Relaxed structures from a DFT study of N on O's site in a stack of monoclinic ZrO2(010) between TiN(001) electrodes

They can include metastable forms and reference structures, such as a clean host or a free molecule. Learned potentials proposed many of the starting structures, and made any amorphous part.

A periodic cell (N61O111Ti60Zr56, net moment 0.7 μB), relaxed in r2SCAN:
288
Lattice="10.6607 0 0 3.6445 10.1684 0 0.1102 0.0105 29.9772" pbc="T T T"
Ti 9.618 1.461 0.021
Ti 5.575 2.363 0.025
N 5.866 4.401 0.048
Ti 3.789 4.832 0.046
Ti 10.268 5.701 0.025
N 8.221 6.086 0.003
Ti 6.179 6.489 0.049
Ti 4.472 8.963 0.036
Ti 3.162 0.589 0.074
N 7.594 1.882 0.068
Ti 7.902 3.987 0.097
N 12.352 5.233 0.052
Ti 12.649 7.258 0.079
N 10.614 7.77 0.069
Ti 8.545 8.136 0.08
N 6.473 8.633 0.064
Ti 10.878 9.936 0.1
Ti 5.217 0.161 2.11
N 3.14 0.59 2.095
Ti 1.068 0.999 2.069
N 9.666 1.429 2.094
N 5.525 2.285 2.109
Ti 3.446 2.724 2.103
N 1.39 3.117 2.082
Ti 9.995 3.532 2.059
N 7.924 3.973 2.11
Ti 5.841 4.392 2.148
N 3.771 4.82 2.112
Ti 12.355 5.232 2.135
N 10.293 5.658 2.118
N 6.16 6.51 2.115
Ti 4.091 6.926 2.131
N 12.682 7.353 2.126
Ti 10.62 7.767 2.144
N 8.545 8.209 2.132
Ti 6.469 8.632 2.135
N 4.402 9.05 2.092
Ti 12.987 9.486 2.065
N 10.927 9.901 2.146
Ti 7.604 1.86 2.152
Ti 8.228 6.097 2.155
N 5.21 0.162 4.215
Ti 3.134 0.589 4.185
N 1.072 1.006 4.192
Ti 9.673 1.426 4.213
N 7.598 1.851 4.237
Ti 5.525 2.28 4.223
N 3.457 2.7 4.199
Ti 1.377 3.123 4.227
N 9.984 3.542 4.226
Ti 7.929 3.961 4.236
N 5.846 4.391 4.233
Ti 3.771 4.813 4.216
N 12.364 5.238 4.239
Ti 10.301 5.649 4.245
N 8.23 6.085 4.232
Ti 6.162 6.506 4.225
N 4.091 6.936 4.211
Ti 12.675 7.367 4.229
Ti 8.549 8.21 4.229
N 6.474 8.634 4.221
Ti 4.39 9.068 4.21
N 12.997 9.479 4.225
Ti 10.945 9.897 4.239
N 10.612 7.781 4.251
Ti 5.203 0.17 6.304
N 3.139 0.581 6.318
Ti 1.072 1.016 6.309
N 9.665 1.427 6.345
Ti 7.589 1.828 6.324
N 5.527 2.271 6.349
Ti 3.461 2.677 6.29
N 1.39 3.123 6.328
N 7.913 3.957 6.326
Ti 5.847 4.394 6.34
N 3.779 4.817 6.304
N 10.299 5.66 6.344
Ti 8.238 6.081 6.312
N 6.163 6.517 6.313
Ti 4.087 6.951 6.285
N 12.683 7.365 6.335
N 8.539 8.208 6.335
Ti 6.479 8.636 6.31
N 4.407 9.065 6.317
N 10.925 9.898 6.337
Ti 9.978 3.542 6.398
Ti 12.375 5.246 6.366
Ti 10.606 7.782 6.376
Ti 13.004 9.481 6.381
Ti 3.818 4.824 8.345
N 5.201 0.156 8.402
Ti 3.152 0.604 8.443
N 1.068 1.033 8.408
Ti 9.659 1.43 8.411
Ti 5.482 2.219 8.439
N 3.461 2.69 8.383
Ti 1.459 3.064 8.381
Ti 7.882 3.932 8.374
Ti 10.234 5.652 8.389
N 8.238 6.069 8.384
Ti 6.167 6.546 8.375
N 4.101 6.95 8.356
Ti 12.769 7.394 8.386
Ti 8.475 8.239 8.384
Ti 4.469 9.048 8.376
Ti 10.869 9.941 8.381
N 7.574 1.816 8.465
N 5.853 4.394 8.467
N 12.394 5.265 8.498
N 10.591 7.775 8.513
N 6.476 8.632 8.496
N 9.967 3.546 8.594
N 13.031 9.489 8.566
O 3.008 0.473 10.401
O 3.868 4.817 10.403
O 6.221 6.536 10.403
O 4.483 9.027 10.438
O 1.363 3.247 10.466
O 7.823 3.716 10.524
O 11.045 9.771 10.462
O 9.464 1.468 10.647
O 5.589 2.396 10.589
O 12.607 7.46 10.623
O 8.432 8.213 10.559
Zr 5.862 4.568 10.696
Zr 2.006 5.339 10.706
O 10.464 5.616 10.657
Zr 10.355 7.777 10.692
Zr 9.81 3.62 10.831
Zr 13.262 9.495 10.862
Zr 6.427 8.504 11.02
Zr 7.206 1.506 11.277
Zr 1.829 1.527 11.574
O 0.515 0.359 12.639
O 10.831 3.052 12.634
O 5.497 4.728 12.724
O 6.799 9.834 12.745
O 12.305 9.93 12.713
O 6.036 0.519 12.764
O 2.417 5.312 12.759
O 5.422 7.579 12.763
O 10.572 7.629 12.767
O 8.37 5.144 12.851
O 2.85 2.4 13.022
O 8.007 2.451 12.984
Zr 9.736 1.419 13.698
Zr 4.166 6.11 13.718
Zr 4.441 1.188 13.789
Zr 9.453 6.34 13.946
Zr 1.487 3.867 14.137
Zr 6.966 4.113 14.064
Zr 10.864 9.297 14.093
Zr 5.524 9.088 14.191
O 5.009 2.882 14.721
O 3.803 7.92 14.699
O 9.065 8.145 14.744
O 10.345 2.823 15.075
O 10.836 5.349 15.06
O 8.668 0.383 15.225
O 2.882 5.213 15.206
O 5.483 5.377 15.22
O 0.686 0.244 15.327
O 3.361 0.28 15.28
O 6.007 0.329 15.377
O 8.116 5.415 15.367
O 11.826 8.04 15.515
O 2.262 2.829 15.633
O 7.511 2.94 15.678
O 6.485 8.005 15.663
Zr 13.58 9.071 16.245
Zr 4.048 3.868 16.282
Zr 9.267 3.886 16.414
Zr 8.271 9.104 16.382
Zr 2.015 1.135 16.813
Zr 7.354 1.189 16.818
Zr 6.606 6.267 16.797
Zr 11.943 6.312 16.773
O 3.047 7.324 17.339
O 8.286 7.367 17.45
O 3.846 2.181 17.454
O 9.097 2.23 17.559
O 10.523 4.822 17.752
O 5.177 4.864 17.791
O 4.243 9.912 17.835
O 2.524 4.855 17.894
O 7.842 4.875 17.947
O 6.901 9.945 17.945
O 9.573 9.965 17.879
O 12.256 9.955 17.891
O 1.128 2.232 18.245
N 11.015 7.314 18.245
O 6.458 2.274 18.279
O 5.651 7.296 18.316
Zr 3.884 6.238 18.892
Zr 9.307 6.29 18.908
Zr 10.058 1.117 18.977
Zr 4.741 1.176 19.001
Zr 11.868 3.987 19.347
Zr 6.535 4.015 19.392
Zr 5.647 9.04 19.393
Zr 10.978 9.023 19.37
O 3.852 7.984 20.042
O 4.764 2.942 20.053
O 10.115 2.883 20.059
O 9.209 7.99 20.108
O 2.607 5.395 20.439
O 0.808 0.266 20.49
O 3.46 0.272 20.502
O 6.105 0.304 20.543
O 8.794 0.272 20.519
O 10.618 5.346 20.46
O 5.274 5.393 20.504
O 7.949 5.378 20.476
O 2.13 2.895 20.818
O 7.402 2.898 20.879
O 6.573 8.016 20.926
O 11.826 8.019 20.982
Zr 9.175 3.935 21.494
Zr 3.84 3.993 21.512
Zr 13.636 9.001 21.534
Zr 8.329 9.043 21.576
Zr 2.088 1.153 21.977
Zr 11.865 6.222 21.981
Zr 6.582 6.252 21.991
Zr 7.367 1.211 22.065
O 3.8 2.298 22.66
O 9.1 2.253 22.698
O 2.874 7.333 22.713
O 8.29 7.351 22.831
O 10.478 4.78 22.952
O 4.21 9.925 22.986
O 9.516 10.055 23.029
O 2.469 4.812 23.103
O 5.141 4.834 23.064
O 7.771 4.836 23.114
O 1.027 2.261 23.321
O 5.483 7.337 23.343
O 6.868 10.107 23.369
O 10.91 7.238 23.535
O 12.131 10.078 23.476
O 6.444 2.327 23.57
Zr 10.133 1.185 24.134
Zr 9.26 5.955 24.128
Zr 3.835 6.203 24.149
Zr 4.723 1.4 24.241
Zr 10.607 9.009 24.527
Zr 12.038 3.805 24.619
Zr 5.509 8.959 24.559
Zr 6.377 4.202 24.692
O 2.705 2.599 25.523
O 10.221 2.63 25.529
O 4.01 7.788 25.499
O 5.642 0.068 25.624
O 0.83 0.282 25.591
O 5.155 2.871 25.636
O 10.64 4.991 25.575
O 5.181 5.534 25.63
O 2.393 5.648 25.614
O 7.937 5.234 25.687
O 9.626 7.393 25.667
O 6.891 8.32 25.812
O 11.958 8.681 25.979
Zr 11.509 6.643 26.529
Zr 7.814 7.007 26.891
Zr 3.778 2.988 27.306
Zr 4.31 6.744 27.285
Zr 10.159 3.637 27.4
Zr 1.3 0.851 27.536
Zr 5.422 0.171 27.709
O 3.332 0.837 27.743
Zr 12.892 9.448 27.761
O 9.904 1.333 27.854
O 1.474 3.003 27.851
O 10.391 5.648 27.939
O 12.93 7.297 27.931
O 4.384 9.032 27.925
O 5.543 2.211 28.022
O 3.856 4.862 27.961
O 6.193 6.588 27.985
O 8.697 8.342 28.049
O 11.019 10.064 28.032
N 10.077 3.562 29.83
N 1.204 0.977 29.865
N 3.563 2.744 29.919
N 4.205 6.93 29.931
N 13.076 9.47 29.915
N 5.311 0.18 29.964
Ti 1.487 3.211 29.972

A periodic cell (N61O111Ti60Zr56, net moment 0.7 μB), relaxed in HSE06:
288
Lattice="10.6607 0 0 3.6445 10.1684 0 0.1102 0.0105 29.9772" pbc="T T T"
Ti 5.572 2.365 0.038
Ti 1.368 3.216 0.03
Ti 10.257 5.678 0.045
N 8.216 6.068 0.024
Ti 3.164 0.598 0.122
Ti 9.604 1.442 0.059
N 7.586 1.865 0.095
Ti 7.9 3.983 0.135
N 5.86 4.39 0.061
Ti 3.794 4.816 0.073
N 12.346 5.211 0.083
Ti 6.167 6.46 0.065
Ti 12.627 7.231 0.115
N 10.6 7.753 0.088
Ti 8.546 8.095 0.099
N 6.453 8.62 0.091
Ti 4.481 8.92 0.063
Ti 10.847 9.936 0.122
Ti 5.218 0.145 2.115
N 3.134 0.575 2.108
Ti 1.055 0.977 2.101
N 9.655 1.415 2.11
N 5.517 2.274 2.112
Ti 3.44 2.712 2.128
N 1.384 3.1 2.094
Ti 9.983 3.502 2.052
N 7.917 3.959 2.127
N 3.762 4.808 2.123
N 10.284 5.641 2.126
N 6.154 6.493 2.119
N 12.671 7.341 2.135
N 8.539 8.197 2.134
N 4.391 9.034 2.095
Ti 12.966 9.493 2.056
Ti 7.596 1.846 2.177
Ti 5.84 4.378 2.161
Ti 12.343 5.219 2.16
Ti 8.219 6.09 2.179
Ti 4.088 6.913 2.156
Ti 10.608 7.75 2.162
Ti 6.471 8.613 2.153
N 10.919 9.884 2.156
N 5.2 0.151 4.214
Ti 3.12 0.582 4.166
N 1.067 0.99 4.193
Ti 9.673 1.411 4.204
N 7.59 1.841 4.233
Ti 5.513 2.279 4.236
N 3.449 2.689 4.202
Ti 1.365 3.115 4.237
N 9.978 3.528 4.229
Ti 7.929 3.943 4.23
N 5.838 4.379 4.233
Ti 3.757 4.798 4.218
N 12.358 5.223 4.241
N 8.221 6.072 4.237
Ti 6.149 6.481 4.228
N 4.085 6.918 4.215
Ti 12.665 7.358 4.218
Ti 8.546 8.195 4.224
N 6.466 8.62 4.216
Ti 4.366 9.055 4.218
N 12.989 9.465 4.224
Ti 10.954 9.887 4.245
Ti 10.3 5.621 4.26
N 10.603 7.768 4.252
Ti 5.197 0.153 6.286
N 3.131 0.566 6.311
Ti 1.062 1 6.277
N 9.656 1.412 6.33
Ti 7.579 1.809 6.293
N 5.523 2.258 6.342
Ti 3.46 2.652 6.269
N 1.384 3.109 6.324
N 7.907 3.944 6.311
Ti 5.851 4.394 6.339
N 3.776 4.804 6.297
N 10.293 5.651 6.329
Ti 8.239 6.073 6.289
N 6.157 6.509 6.305
Ti 4.08 6.947 6.257
N 12.673 7.349 6.321
N 8.532 8.197 6.326
Ti 6.48 8.617 6.294
N 4.399 9.053 6.31
N 10.913 9.885 6.327
Ti 9.964 3.544 6.417
Ti 12.369 5.244 6.356
Ti 10.587 7.768 6.362
Ti 12.983 9.451 6.397
Ti 1.478 3.02 8.35
Ti 3.827 4.825 8.321
N 4.09 6.941 8.33
N 5.19 0.144 8.381
Ti 3.154 0.582 8.434
N 1.058 1.025 8.366
Ti 9.641 1.409 8.374
N 7.573 1.805 8.433
Ti 5.473 2.207 8.405
N 3.456 2.675 8.361
Ti 7.866 3.916 8.352
Ti 10.216 5.637 8.361
N 8.238 6.055 8.359
Ti 6.157 6.536 8.351
Ti 12.776 7.39 8.363
Ti 8.449 8.244 8.361
Ti 4.469 9.035 8.351
Ti 10.857 9.944 8.353
N 5.847 4.386 8.458
N 12.394 5.25 8.483
N 10.578 7.767 8.496
N 6.465 8.624 8.481
N 9.969 3.524 8.561
N 13.022 9.48 8.552
O 2.958 0.46 10.38
O 1.383 3.222 10.434
O 3.87 4.817 10.372
O 6.201 6.536 10.377
O 4.453 9.015 10.427
O 11.015 9.759 10.441
O 7.841 3.738 10.509
O 8.414 8.202 10.527
O 9.446 1.452 10.621
O 5.62 2.397 10.569
O 10.468 5.599 10.633
O 12.578 7.442 10.593
Zr 9.836 3.583 10.735
Zr 5.868 4.562 10.674
Zr 2.011 5.327 10.681
Zr 10.328 7.753 10.668
Zr 13.224 9.48 10.796
Zr 6.402 8.5 11.003
Zr 7.206 1.493 11.286
Zr 1.844 1.529 11.611
O 10.856 3.07 12.605
O 0.53 0.408 12.676
O 5.507 4.728 12.714
O 2.441 5.315 12.737
O 10.535 7.654 12.749
O 6.793 9.86 12.742
O 12.296 9.962 12.678
O 6.039 0.549 12.782
O 5.429 7.597 12.755
O 8.315 5.222 12.904
O 2.881 2.412 13.029
O 8.015 2.476 12.959
Zr 9.72 1.464 13.662
Zr 4.191 6.107 13.711
Zr 4.451 1.205 13.81
Zr 9.467 6.356 13.968
Zr 1.507 3.875 14.131
Zr 6.977 4.149 14.075
Zr 10.894 9.306 14.093
Zr 5.557 9.081 14.204
O 3.856 7.909 14.723
O 5.025 2.882 14.753
O 9.139 8.139 14.801
O 10.873 5.362 15.047
O 10.362 2.836 15.054
O 8.712 0.389 15.209
O 2.921 5.197 15.18
O 5.521 5.384 15.211
O 3.405 0.28 15.296
O 0.753 0.207 15.373
O 6.054 0.323 15.386
O 8.157 5.414 15.404
O 11.881 8.054 15.492
O 2.28 2.831 15.63
O 6.551 7.999 15.642
O 7.558 2.942 15.658
Zr 13.61 9.079 16.241
Zr 4.056 3.869 16.285
Zr 9.291 3.882 16.414
Zr 8.302 9.11 16.396
Zr 2.039 1.148 16.825
Zr 7.382 1.207 16.815
Zr 6.63 6.279 16.804
Zr 11.95 6.342 16.779
O 3.034 7.351 17.362
O 3.842 2.207 17.482
O 8.27 7.392 17.491
O 9.106 2.247 17.571
O 10.53 4.847 17.75
O 5.183 4.885 17.787
O 2.523 4.892 17.892
O 4.258 9.939 17.862
O 9.586 9.994 17.886
O 12.271 9.982 17.891
O 7.849 4.895 17.957
O 6.919 9.968 17.952
O 1.127 2.256 18.233
N 10.991 7.346 18.21
O 6.458 2.296 18.255
O 5.64 7.319 18.288
Zr 3.904 6.25 18.884
Zr 9.324 6.302 18.905
Zr 10.083 1.139 18.982
Zr 4.765 1.197 19.005
Zr 11.882 4.001 19.347
Zr 6.551 4.02 19.396
Zr 10.995 9.035 19.362
Zr 5.669 9.052 19.389
O 4.807 2.942 20.08
O 10.152 2.896 20.073
O 3.907 7.98 20.059
O 9.26 7.989 20.13
O 2.628 5.401 20.433
O 0.843 0.268 20.494
O 3.492 0.279 20.513
O 6.141 0.303 20.539
O 8.834 0.276 20.53
O 5.294 5.392 20.497
O 7.964 5.379 20.48
O 10.641 5.356 20.452
O 2.163 2.905 20.803
O 7.448 2.895 20.855
O 6.616 8.018 20.897
O 11.887 8.021 20.933
Zr 9.188 3.949 21.489
Zr 3.846 4.005 21.508
Zr 13.676 9.004 21.514
Zr 8.354 9.045 21.562
Zr 2.108 1.183 21.987
Zr 6.59 6.274 21.986
Zr 11.87 6.259 21.977
Zr 7.402 1.228 22.065
O 3.79 2.332 22.683
O 9.113 2.276 22.7
O 2.851 7.377 22.733
O 8.262 7.369 22.827
O 10.467 4.827 22.945
O 4.211 9.956 22.989
O 9.533 10.064 23.025
O 2.466 4.858 23.086
O 5.132 4.866 23.061
O 7.763 4.858 23.104
O 1.036 2.289 23.325
O 5.468 7.36 23.327
O 6.869 10.141 23.375
O 6.444 2.351 23.53
O 10.869 7.29 23.493
O 12.123 10.143 23.54
Zr 10.153 1.222 24.145
Zr 9.244 5.99 24.117
Zr 3.83 6.234 24.145
Zr 4.772 1.385 24.203
Zr 5.492 8.985 24.548
Zr 10.63 9.029 24.55
Zr 12.018 3.864 24.602
Zr 6.343 4.218 24.672
O 10.223 2.642 25.549
O 4.047 7.788 25.515
O 5.663 0.079 25.63
O 0.852 0.302 25.602
O 2.655 2.748 25.57
O 5.147 2.847 25.608
O 10.609 5.011 25.578
O 7.874 5.31 25.641
O 5.124 5.505 25.629
O 2.351 5.717 25.582
O 9.624 7.401 25.673
O 6.886 8.376 25.796
O 11.946 8.666 26.012
Zr 11.487 6.644 26.549
Zr 7.772 7.056 26.858
Zr 3.764 2.988 27.302
Zr 4.289 6.728 27.298
Zr 10.189 3.618 27.43
Zr 1.289 0.823 27.582
Zr 5.408 0.17 27.726
O 3.32 0.852 27.727
Zr 12.869 9.434 27.819
O 9.907 1.303 27.875
O 1.472 2.961 27.916
O 5.52 2.201 28.039
O 3.837 4.852 27.979
O 10.43 5.609 27.969
O 6.177 6.6 27.98
O 12.921 7.287 27.952
O 4.36 9.024 27.957
O 8.658 8.341 28.066
O 10.993 10.041 28.06
N 10.075 3.541 29.849
N 1.203 0.943 29.895
N 13.061 9.453 29.941
N 5.289 0.174 29.974
N 3.554 2.727 29.956
N 4.199 6.918 29.951
